Relaxed structures from a DFT study of Al on Si's site next to interstitial Fe in Si (Fd-3m)

They can include metastable forms and reference structures, such as a clean host or a free molecule. Learned potentials proposed many of the starting structures, and made any amorphous part.

A periodic cell (AlFeSi255, charge +1, net moment 4 μB), relaxed in HSE06:
257
Lattice="-10.8781 10.8781 10.8781 10.8781 -10.8781 10.8781 10.8781 10.8781 -10.8781" pbc="T T T"
Si 10.879 8.168 -8.168
Si 8.174 10.881 -8.156
Si 9.544 6.793 -6.793
Si 6.844 9.53 -6.768
Si 5.409 5.4 -5.4
Si 10.885 5.424 -5.424
Si 5.442 10.871 -5.431
Si 8.227 8.194 -5.336
Si 9.522 4.069 -4.069
Si 14.958 4.093 -4.093
Si 12.245 6.802 -4.079
Si 6.795 12.247 -4.08
Si 4.063 4.037 -4.037
Si 6.801 6.798 -4.038
Si 9.588 9.575 -4.022
Si 5.444 2.697 -2.697
Si 10.883 2.712 -2.712
Si 16.318 2.741 -2.741
Si 8.168 5.422 -2.705
Si 13.6 5.439 -2.72
Si 5.423 8.17 -2.709
Si 10.901 8.15 -2.697
Si 2.715 10.881 -2.717
Si 8.147 10.894 -2.707
Si 5.437 13.602 -2.717
Si 2.724 16.319 -2.726
Si 9.511 1.359 -1.359
Si 14.953 1.394 -1.394
Si 20.394 1.359 -1.359
Si 1.356 4.076 -1.357
Si 12.236 4.085 -1.36
Si 4.075 6.795 -1.353
Si 9.517 6.802 -1.352
Si 6.799 9.519 -1.354
Si 4.08 12.238 -1.361
Si 1.37 14.953 -1.371
Si 4.075 1.347 -1.347
Si 6.794 4.074 -1.349
Si 0.005 0.004 -0.004
Si 5.441 -0.005 0.005
Si 10.871 0.002 -0.002
Si 16.315 0.048 -0.048
Si 2.72 2.72 0.002
Si 8.158 2.719 0.006
Si 13.594 2.726 -0.002
Si 19.036 2.717 0.003
Si -0.001 5.441 0
Si 5.437 5.44 0.006
Si 10.877 5.441 0.003
Si 2.716 8.16 0.002
Si 8.156 8.16 0.006
Si -0.001 10.875 0
Si 5.437 10.881 0.002
Si 2.723 13.598 0
Si 14.833 -1.225 1.225
Si -1.29 14.9 1.303
Si 4.081 -1.361 1.361
Si 9.515 -1.359 1.359
Si 20.4 -1.354 1.354
Si 1.36 1.361 1.361
Si 6.797 1.358 1.363
Si 12.204 1.392 1.355
Si 17.672 1.358 1.363
Si 4.078 4.079 1.363
Si 9.505 4.093 1.361
Si 14.956 4.081 1.359
Si 1.359 6.798 1.36
Si 6.793 6.803 1.363
Si 12.238 6.8 1.362
Si -1.36 9.515 1.359
Si 4.081 9.516 1.359
Si 9.518 9.519 1.363
Si 1.373 12.225 1.355
Si 6.799 12.238 1.36
Si 4.082 14.956 1.359
Si 1.366 17.676 1.361
Al 16.149 -2.613 2.613
Si 5.442 -2.718 2.718
Si 10.874 -2.719 2.719
Si 2.721 0.001 2.717
Si 8.158 0 2.721
Si 13.553 0.043 2.712
Si 0.006 2.728 2.716
Si 5.438 2.719 2.721
Si 10.857 2.74 2.721
Si 16.317 2.722 2.719
Si -2.719 5.44 2.718
Si 2.72 5.442 2.72
Si 8.15 5.446 2.723
Si 13.597 5.438 2.72
Si -0.001 8.157 2.72
Si 5.436 8.16 2.722
Si 10.877 8.158 2.721
Si 2.725 10.872 2.722
Si 8.155 10.876 2.72
Si 0.023 13.575 2.728
Si 5.44 13.597 2.72
Si -2.65 16.214 2.684
Si 2.725 16.318 2.719
Fe 17.701 -3.948 3.948
Si 4.083 -4.075 4.075
Si 9.516 -4.079 4.079
Si 14.915 -4.12 4.121
Si 1.366 -1.361 4.08
Si 6.799 -1.36 4.08
Si 12.238 -1.361 4.074
Si -1.356 1.375 4.076
Si 4.079 1.359 4.081
Si 9.517 1.361 4.079
Si 14.961 1.354 4.072
Si 1.362 4.084 4.08
Si 6.797 4.079 4.08
Si 12.239 4.078 4.079
Si -1.36 6.798 4.079
Si 4.078 6.8 4.08
Si 9.518 6.799 4.08
Si 1.36 9.516 4.078
Si 6.797 9.518 4.08
Si -1.362 12.23 4.077
Si 4.081 12.237 4.079
Si 9.513 12.234 4.08
Si -4.077 14.917 4.08
Si 1.367 14.957 4.076
Si 5.442 -5.431 5.431
Si 10.873 -5.44 5.44
Si 2.725 -2.719 5.438
Si 8.158 -2.72 5.439
Si 0.019 0.022 5.425
Si 5.439 -0.001 5.438
Si 10.879 -0.002 5.436
Si -2.72 2.725 5.439
Si 2.724 2.726 5.438
Si 8.157 2.719 5.439
Si 13.602 2.715 5.437
Si -5.439 5.439 5.437
Si 0.001 5.44 5.44
Si 5.439 5.441 5.439
Si 10.88 5.438 5.438
Si -2.728 8.156 5.432
Si 2.719 8.158 5.44
Si 8.159 8.16 5.439
Si -0.001 10.875 5.438
Si 5.439 10.878 5.44
Si 2.722 13.598 5.439
Si 8.157 13.595 5.44
Si 13.584 -2.722 5.455
Si -2.71 13.584 5.456
Si 9.515 -6.8 6.8
Si 6.8 -4.079 6.8
Si 12.222 -4.078 6.807
Si 4.082 -1.359 6.8
Si 9.518 -1.36 6.796
Si 14.949 -1.358 6.799
Si 1.37 1.371 6.804
Si 6.798 1.359 6.797
Si 12.238 1.359 6.795
Si -1.36 4.082 6.799
Si 4.081 4.084 6.8
Si 9.518 4.079 6.796
Si 14.959 4.078 6.794
Si -4.081 6.798 6.799
Si 1.36 6.799 6.8
Si 6.799 6.801 6.797
Si 12.24 6.798 6.795
Si -6.801 9.515 6.8
Si -1.373 9.517 6.785
Si 4.077 9.519 6.797
Si 9.518 9.52 6.797
Si -4.085 12.227 6.804
Si 1.358 12.238 6.793
Si 6.798 12.237 6.8
Si -0.021 8.157 8.138
Si 10.884 8.162 8.15
Si 10.875 -8.159 8.159
Si 8.157 -5.44 8.161
Si 13.59 -5.435 8.163
Si 5.44 -2.72 8.159
Si 10.868 -2.719 8.166
Si 2.723 0 8.159
Si 8.156 -0.003 8.155
Si 0 2.724 8.159
Si 5.437 2.717 8.154
Si 10.878 2.72 8.154
Si -2.721 5.44 8.159
Si 2.724 5.441 8.164
Si 8.158 5.44 8.153
Si -5.44 8.157 8.159
Si 5.438 8.159 8.156
Si -8.159 10.876 8.158
Si -2.72 10.873 8.159
Si 2.716 10.881 8.152
Si 8.158 10.875 8.161
Si 6.798 -6.8 9.519
Si 4.081 -4.079 9.519
Si 9.513 -4.08 9.522
Si 1.372 -1.355 9.532
Si 6.799 -1.36 9.518
Si 12.236 -1.362 9.518
Si -1.356 1.367 9.525
Si 4.08 1.361 9.519
Si 9.522 1.353 9.511
Si -4.08 4.081 9.519
Si 1.36 4.083 9.52
Si 6.795 4.08 9.509
Si -6.799 6.797 9.519
Si -1.361 6.799 9.518
Si 4.083 6.806 9.524
Si 9.523 6.803 9.503
Si -9.518 9.517 9.517
Si -4.081 9.515 9.52
Si 1.326 9.523 9.486
Si 6.794 9.515 9.52
Si 2.675 8.166 10.836
Si 5.439 -5.44 10.878
Si 2.725 -2.722 10.884
Si 8.155 -2.72 10.881
Si -0.001 0 10.881
Si 5.437 -0.002 10.876
Si -2.722 2.724 10.881
Si 2.715 2.717 10.875
Si 8.147 2.707 10.862
Si -5.439 5.44 10.879
Si 0.001 5.442 10.88
Si 5.443 5.431 10.885
Si 10.897 5.453 10.856
Si -8.157 8.162 10.877
Si -2.72 8.157 10.878
Si 8.174 8.156 10.875
Si 9.518 -6.797 12.236
Si 6.797 -4.08 12.239
Si 4.081 -1.36 12.24
Si 1.358 1.36 12.24
Si 6.799 1.354 12.238
Si -1.36 4.082 12.238
Si 4.071 4.079 12.236
Si -4.079 6.798 12.238
Si 1.36 6.804 12.24
Si 6.844 6.768 12.226
Si 5.436 -2.722 13.596
Si 2.717 -0.002 13.596
Si 8.156 -0.006 13.596
Si -0.01 2.712 13.597
Si 5.423 2.71 13.586
Si -2.72 5.439 13.598
Si 2.706 5.423 13.601
Si 6.799 -6.797 14.955
Si 4.078 -4.08 14.957
Si 1.359 -1.36 14.958
Si 6.793 -1.363 14.954
Si 4.075 1.353 14.961
Si -4.078 4.079 14.957
Si 1.344 4.071 14.956
Si 2.72 -2.72 16.315
Si -0.001 0 16.316
Si 5.437 -0.006 16.316
Si 2.712 2.714 16.313
Si 1.356 1.357 17.68

A periodic cell (AlFeSi255, net moment 3 μB), relaxed in HSE06:
257
Lattice="-10.8781 10.8781 10.8781 10.8781 -10.8781 10.8781 10.8781 10.8781 -10.8781" pbc="T T T"
Si 10.866 8.163 -8.162
Si 8.17 10.889 -8.152
Si 12.236 9.515 -6.8
Si 6.836 9.567 -6.755
Si 5.386 5.418 -5.383
Si 10.869 5.439 -5.435
Si 8.179 8.211 -5.383
Si 5.441 10.891 -5.423
Si 9.519 4.078 -4.074
Si 14.958 4.089 -4.09
Si 12.24 6.799 -4.081
Si 6.795 12.251 -4.07
Si 4.083 14.955 -4.084
Si 6.792 6.805 -4.044
Si 9.571 9.532 -4.043
Si 5.446 2.695 -2.696
Si 10.879 2.718 -2.716
Si 16.317 2.735 -2.736
Si 8.163 5.434 -2.714
Si 13.598 5.439 -2.722
Si 5.424 8.173 -2.712
Si 10.902 8.151 -2.696
Si 2.717 10.881 -2.718
Si 8.157 10.881 -2.72
Si 5.441 13.607 -2.711
Si 2.727 16.317 -2.728
Si 9.514 1.36 -1.36
Si 14.955 1.385 -1.385
Si 20.394 1.359 -1.359
Si 1.359 4.078 -1.36
Si 6.797 4.079 -1.354
Si 12.237 4.083 -1.36
Si 4.076 6.798 -1.357
Si 9.518 6.8 -1.354
Si 1.358 9.516 -1.361
Si 6.799 9.521 -1.357
Si 4.081 12.239 -1.361
Si 1.371 14.954 -1.372
Si 1.357 20.396 -1.359
Si 4.076 1.346 -1.346
Si -0.002 0.001 0.001
Si 5.44 -0.008 0.007
Si 10.874 0.003 -0.003
Si 16.307 0.032 -0.033
Si 2.719 2.719 0.002
Si 8.157 2.72 0.003
Si 13.595 2.724 -0.003
Si 19.034 2.718 0.002
Si -0.001 5.44 0
Si 5.437 5.44 0.002
Si 10.877 5.44 0.003
Si 2.717 8.158 0.001
Si 8.157 8.16 0.002
Si 0.001 10.874 -0.001
Si 5.44 10.88 0.001
Si 2.723 13.597 -0.001
Si 2.717 19.037 0.001
Si -1.283 14.881 1.303
Si 4.078 -1.364 1.362
Si 9.518 -1.359 1.359
Si 20.39 -1.356 1.358
Si 1.358 1.36 1.361
Si 6.798 1.359 1.362
Si 12.215 1.382 1.359
Si 17.673 1.356 1.36
Si -1.359 4.079 1.358
Si 4.078 4.079 1.361
Si 9.509 4.088 1.362
Si 14.956 4.079 1.359
Si 1.358 6.799 1.361
Si 6.797 6.8 1.361
Si 12.238 6.8 1.362
Si -1.361 9.518 1.36
Si 4.085 9.512 1.358
Si 9.518 9.519 1.361
Si 1.379 12.218 1.356
Si 6.798 12.239 1.361
Si 4.08 14.958 1.36
Si 1.357 17.677 1.363
Si -2.625 16.223 2.635
Si 5.44 -2.719 2.72
Si 10.879 -2.719 2.719
Al 16.232 -2.635 2.666
Si 2.718 -0.002 2.718
Si 8.159 0 2.72
Si 13.57 0.027 2.706
Si 0.008 2.729 2.72
Si 5.437 2.719 2.72
Si 10.863 2.734 2.72
Si 16.316 2.719 2.719
Si -2.718 5.438 2.718
Si 2.722 5.443 2.72
Si 8.153 5.444 2.721
Si 13.597 5.438 2.72
Si -0.002 8.158 2.721
Si 5.44 8.157 2.721
Si 10.878 8.16 2.72
Si 2.731 10.866 2.721
Si 8.154 10.875 2.72
Si 0.031 13.566 2.726
Si 5.439 13.599 2.721
Si 2.72 16.319 2.719
Si 4.08 -4.076 4.077
Si 14.908 -4.116 4.123
Si 6.799 -1.361 4.079
Si 12.242 -1.359 4.075
Si -1.352 1.374 4.074
Si 4.077 1.358 4.079
Si 9.517 1.361 4.08
Si 14.956 1.355 4.075
Si -4.078 4.078 4.077
Si 1.365 4.085 4.08
Si 6.797 4.08 4.08
Si 12.236 4.08 4.08
Si -1.361 6.798 4.08
Si 4.079 6.801 4.081
Si 9.517 6.801 4.08
Si 1.359 9.518 4.079
Si 6.796 9.518 4.081
Si -1.365 12.238 4.079
Si 4.079 12.238 4.08
Si 9.512 12.232 4.08
Si -4.064 14.967 4.064
Si 1.359 14.962 4.079
Si -1.37 17.661 4.064
Si 5.44 -5.433 5.433
Si 10.876 -5.44 5.44
Si 2.72 -2.719 5.438
Si 8.159 -2.722 5.436
Si 0.009 0.01 5.432
Si 5.438 -0.002 5.436
Si 10.88 -0.002 5.435
Si -2.719 2.721 5.44
Si 2.722 2.723 5.439
Si 8.157 2.719 5.439
Si 13.599 2.718 5.435
Si -5.437 5.438 5.436
Si 0.002 5.44 5.441
Si 5.438 5.44 5.44
Si 10.878 5.44 5.439
Si -2.727 8.157 5.433
Si 2.718 8.159 5.441
Si 8.157 8.159 5.44
Si -0.004 10.879 5.438
Si 5.438 10.879 5.441
Si 10.875 10.875 5.439
Si -2.72 13.606 5.443
Si 2.718 13.601 5.438
Si 8.157 13.596 5.441
Si 13.584 -2.722 5.455
Si 9.516 -6.799 6.799
Si 6.799 -4.078 6.799
Si 12.224 -4.076 6.808
Si 4.079 -1.359 6.799
Si 9.52 -1.364 6.794
Si 14.951 -1.353 6.797
Si 1.364 1.364 6.801
Si 6.798 1.356 6.795
Si 12.238 1.359 6.795
Si -1.36 4.081 6.799
Si 4.08 4.08 6.8
Si 9.517 4.08 6.797
Si -4.081 6.798 6.799
Si 1.361 6.798 6.801
Si 6.797 6.8 6.8
Si 12.241 6.799 6.795
Si -6.8 9.518 6.799
Si -1.37 9.517 6.788
Si 4.078 9.519 6.8
Si 9.517 9.517 6.8
Si -4.08 12.235 6.797
Si 1.357 12.24 6.795
Si 6.799 12.236 6.801
Si -6.813 14.904 6.835
Si -0.016 8.158 8.142
Si 10.875 -8.159 8.159
Si 8.157 -5.439 8.16
Si 13.595 -5.438 8.158
Si 5.439 -2.719 8.159
Si 10.868 -2.722 8.167
Si 2.722 0.001 8.16
Si 8.158 -0.008 8.15
Si 0 2.722 8.159
Si 5.44 2.714 8.153
Si 10.879 2.719 8.154
Si -2.72 5.44 8.16
Si 2.725 5.441 8.164
Si 8.158 5.439 8.157
Si -5.44 8.159 8.159
Si 5.438 8.159 8.161
Si 10.883 8.157 8.153
Si -8.16 10.875 8.16
Si -2.72 10.877 8.156
Si 2.716 10.882 8.154
Si 8.156 10.872 8.164
Si 6.798 -6.799 9.518
Si 4.079 -4.08 9.518
Si 9.511 -4.079 9.524
Si 1.373 -1.357 9.532
Si 6.798 -1.359 9.519
Si 9.522 1.348 9.506
Si -1.358 1.36 9.519
Si 4.08 1.362 9.519
Si -4.08 4.086 9.524
Si 1.36 4.082 9.519
Si 6.794 4.076 9.509
Si -6.8 6.799 9.519
Si -1.36 6.799 9.518
Si 4.084 6.801 9.527
Si 9.521 6.804 9.509
Si -4.079 9.518 9.518
Si 1.334 9.52 9.493
Si 6.796 9.513 9.527
Si 2.687 8.168 10.845
Si 5.438 -5.44 10.878
Si 2.727 -2.721 10.885
Si 8.154 -2.719 10.882
Si 0 0 10.88
Si 5.439 0.002 10.879
Si -2.72 2.72 10.878
Si 2.718 2.721 10.879
Si 8.153 2.701 10.857
Si -5.44 5.444 10.882
Si 0.001 5.442 10.88
Si 5.452 5.432 10.883
Si 10.896 5.444 10.857
Si 8.165 8.146 10.883
Si -2.719 8.159 10.878
Si 3.995 9.603 12.143
Si 6.796 -4.081 12.239
Si 4.083 -1.359 12.241
Si 1.359 1.361 12.239
Si 6.798 1.362 12.241
Si -1.36 4.078 12.236
Si 4.075 4.085 12.236
Si 6.849 6.748 12.238
Si -4.079 6.801 12.239
Si 1.363 6.802 12.238
Si 5.438 -2.721 13.598
Si 2.721 0.001 13.596
Si 8.156 0 13.597
Si -0.01 2.711 13.598
Si 5.435 2.731 13.594
Si -2.719 5.438 13.596
Si 2.708 5.427 13.604
Fe 6.794 6.802 14.914
Si 4.08 -4.08 14.957
Si 1.361 -1.358 14.957
Si 6.795 -1.36 14.955
Si 4.082 1.361 14.956
Si -4.079 4.08 14.958
Si 1.345 4.071 14.952
Si -1.359 6.797 14.955
Si 2.721 -2.719 16.314
Si 5.438 -0.001 16.316
Si 2.709 2.71 16.31
Si 1.355 1.355 17.679

A periodic cell (AlFeSi255, charge +1, net moment 4 μB), relaxed in DD-r2SCAN (8.5% exact exchange):
257
Lattice="-10.8755 10.8755 10.8755 10.8755 -10.8755 10.8755 10.8755 10.8755 -10.8755" pbc="T T T"
Si 10.875 8.166 -8.165
Si 8.171 10.876 -8.155
Si 9.538 6.792 -6.792
Si 6.844 9.52 -6.769
Si 5.421 5.409 -5.409
Si 10.879 5.423 -5.423
Si 5.442 10.864 -5.433
Si 8.215 8.179 -5.34
Si 9.519 4.068 -4.068
Si 14.954 4.092 -4.092
Si 12.241 6.8 -4.078
Si 6.793 12.242 -4.08
Si 4.069 4.046 -4.045
Si 6.799 6.796 -4.035
Si 9.579 9.568 -4.03
Si 5.441 2.701 -2.7
Si 10.88 2.712 -2.711
Si 16.314 2.739 -2.739
Si 8.166 5.42 -2.703
Si 13.596 5.438 -2.719
Si 10.894 8.148 -2.699
Si 5.421 8.168 -2.708
Si 8.145 10.889 -2.709
Si 5.435 13.598 -2.717
Si 2.723 16.315 -2.725
Si 9.509 1.359 -1.358
Si 14.949 1.392 -1.392
Si 1.357 4.076 -1.358
Si 12.233 4.083 -1.359
Si 4.073 6.794 -1.353
Si 9.514 6.799 -1.352
Si 6.797 9.516 -1.354
Si 4.078 12.235 -1.361
Si 1.368 14.95 -1.37
Si 4.074 1.349 -1.349
Si 6.791 4.073 -1.348
Si 0.005 0.005 -0.005
Si 5.44 -0.004 0.004
Si 10.868 0.002 -0.002
Si 16.311 0.045 -0.045
Si 2.719 2.72 0.001
Si 8.155 2.718 0.006
Si 13.591 2.725 -0.002
Si 19.032 2.717 0.003
Si -0.001 5.44 -0.001
Si 5.435 5.439 0.005
Si 10.875 5.439 0.003
Si 2.715 8.159 0.003
Si 8.154 8.158 0.005
Si -0.002 10.873 0
Si 5.435 10.878 0.002
Si 2.721 13.595 0
Si 14.837 -1.231 1.231
Si -1.297 14.905 1.308
Si 4.08 -1.36 1.36
Si 9.513 -1.359 1.359
Si 20.396 -1.352 1.353
Si 1.36 1.362 1.36
Si 6.795 1.358 1.363
Si 12.203 1.39 1.355
Si 17.668 1.358 1.362
Si 4.076 4.078 1.362
Si 9.503 4.091 1.361
Si 14.952 4.08 1.359
Si 1.358 6.797 1.36
Si 6.791 6.801 1.363
Si 12.234 6.798 1.362
Si -1.36 9.513 1.359
Si 4.079 9.515 1.359
Si 9.515 9.517 1.362
Si 1.37 12.224 1.355
Si 6.797 12.235 1.36
Si 4.081 14.953 1.359
Si 1.365 17.673 1.361
Al 16.151 -2.622 2.622
Si 5.44 -2.717 2.717
Si 10.872 -2.719 2.719
Si 2.72 0.001 2.716
Si 8.156 0 2.721
Si 13.552 0.04 2.712
Si 0.005 2.727 2.715
Si 5.436 2.718 2.72
Si 10.856 2.738 2.721
Si 16.313 2.721 2.719
Si -2.718 5.438 2.717
Si 2.719 5.44 2.719
Si 8.148 5.445 2.722
Si 13.593 5.437 2.72
Si -0.001 8.156 2.719
Si 5.434 8.159 2.721
Si 10.874 8.156 2.72
Si 2.723 10.871 2.722
Si 8.152 10.873 2.72
Si 0.019 13.575 2.728
Si 5.438 13.594 2.72
Si -2.66 16.216 2.697
Si 2.723 16.314 2.718
Fe 17.713 -3.947 3.947
Si 4.082 -4.074 4.074
Si 9.514 -4.078 4.079
Si 14.914 -4.118 4.118
Si 1.365 -1.36 4.079
Si 6.797 -1.36 4.079
Si 12.235 -1.361 4.074
Si -1.356 1.375 4.074
Si 4.077 1.359 4.08
Si 9.514 1.36 4.078
Si 14.958 1.353 4.071
Si 1.361 4.082 4.079
Si 6.795 4.078 4.079
Si 12.236 4.076 4.078
Si -1.36 6.797 4.079
Si 4.077 6.798 4.079
Si 9.515 6.797 4.079
Si 1.359 9.514 4.078
Si 6.795 9.515 4.079
Si 12.233 9.515 4.079
Si -1.362 12.227 4.076
Si 4.079 12.235 4.078
Si 9.51 12.231 4.079
Si -4.076 14.91 4.08
Si 1.366 14.954 4.076
Si 5.44 -5.43 5.43
Si 10.87 -5.438 5.439
Si 2.723 -2.718 5.437
Si 8.156 -2.719 5.439
Si 0.018 0.021 5.423
Si 5.437 0 5.437
Si 10.876 -0.001 5.435
Si -2.72 2.723 5.437
Si 2.723 2.725 5.436
Si 8.155 2.718 5.437
Si 13.598 2.714 5.436
Si -5.438 5.438 5.436
Si 0.001 5.439 5.439
Si 5.438 5.44 5.437
Si 10.877 5.437 5.437
Si -2.727 8.154 5.431
Si 2.718 8.156 5.439
Si 8.157 8.158 5.437
Si -0.001 10.872 5.437
Si 5.437 10.876 5.439
Si 2.72 13.595 5.438
Si 8.155 13.592 5.439
Si 13.582 -2.722 5.454
Si -2.71 13.579 5.455
Si 9.513 -6.798 6.798
Si 6.798 -4.078 6.798
Si 12.22 -4.077 6.805
Si 4.081 -1.359 6.798
Si 9.515 -1.359 6.796
Si 14.946 -1.359 6.798
Si 1.368 1.37 6.802
Si 6.796 1.36 6.796
Si 12.234 1.358 6.794
Si -1.36 4.081 6.797
Si 4.079 4.083 6.798
Si 9.515 4.078 6.794
Si 14.955 4.078 6.793
Si -4.081 6.796 6.797
Si 1.36 6.798 6.799
Si 6.797 6.8 6.795
Si 12.236 6.797 6.793
Si -6.799 9.513 6.798
Si -1.372 9.515 6.785
Si 4.076 9.517 6.796
Si 9.516 9.519 6.795
Si -4.084 12.224 6.803
Si 1.358 12.235 6.792
Si 6.796 12.234 6.798
Si -0.02 8.155 8.138
Si 10.88 8.16 8.148
Si 10.873 -8.156 8.156
Si 8.155 -5.439 8.159
Si 13.589 -5.434 8.159
Si 5.438 -2.72 8.157
Si 10.865 -2.718 8.164
Si 2.721 0 8.156
Si 8.154 -0.002 8.154
Si 13.59 0.003 8.159
Si -0.001 2.723 8.156
Si 5.435 2.717 8.153
Si 10.875 2.719 8.153
Si -2.721 5.438 8.157
Si 2.723 5.44 8.162
Si 8.155 5.439 8.152
Si -5.439 8.156 8.157
Si 5.437 8.157 8.155
Si -8.157 10.874 8.156
Si -2.72 10.87 8.158
Si 2.716 10.878 8.151
Si 8.156 10.873 8.159
Si 9.514 -9.516 9.516
Si 6.796 -6.798 9.517
Si 4.079 -4.078 9.516
Si 9.51 -4.078 9.52
Si 1.37 -1.354 9.527
Si 6.797 -1.36 9.516
Si 12.232 -1.361 9.516
Si -1.356 1.366 9.521
Si 4.078 1.361 9.516
Si 9.519 1.355 9.51
Si -4.079 4.08 9.516
Si 1.359 4.082 9.517
Si 6.793 4.081 9.509
Si -6.798 6.796 9.516
Si -1.362 6.797 9.515
Si 4.082 6.804 9.523
Si 9.52 6.801 9.501
Si -9.516 9.516 9.514
Si -4.08 9.513 9.518
Si 1.327 9.521 9.486
Si 6.792 9.513 9.518
Si 2.677 8.164 10.836
Si 5.437 -5.439 10.876
Si 2.723 -2.722 10.88
Si 8.152 -2.72 10.878
Si -0.002 0 10.878
Si 5.435 -0.002 10.873
Si -2.722 2.722 10.877
Si 2.714 2.717 10.873
Si 8.145 2.71 10.862
Si -5.438 5.439 10.876
Si 0 5.44 10.877
Si 5.442 5.433 10.887
Si 10.893 5.453 10.855
Si -8.155 8.16 10.875
Si -2.72 8.155 10.876
Si 8.171 8.155 10.875
Si 9.516 -6.795 12.232
Si 6.795 -4.079 12.236
Si 4.079 -1.359 12.236
Si 1.357 1.36 12.237
Si 6.797 1.354 12.235
Si -1.36 4.08 12.235
Si 4.07 4.078 12.234
Si -4.078 6.796 12.235
Si 1.36 6.802 12.237
Si 6.844 6.769 12.231
Si 5.434 -2.721 13.593
Si 2.715 -0.002 13.593
Si 8.154 -0.005 13.593
Si -0.01 2.712 13.594
Si 5.421 2.708 13.583
Si -2.72 5.437 13.595
Si 2.706 5.422 13.598
Si 6.797 -6.795 14.951
Si 4.077 -4.079 14.953
Si 6.791 -1.363 14.95
Si 4.073 1.353 14.957
Si -4.078 4.078 14.954
Si 1.344 4.07 14.953
Si 2.719 -2.719 16.311
Si -0.001 0.002 16.312
Si 5.435 -0.005 16.312
Si 2.713 2.716 16.309
Si 1.357 1.359 17.675
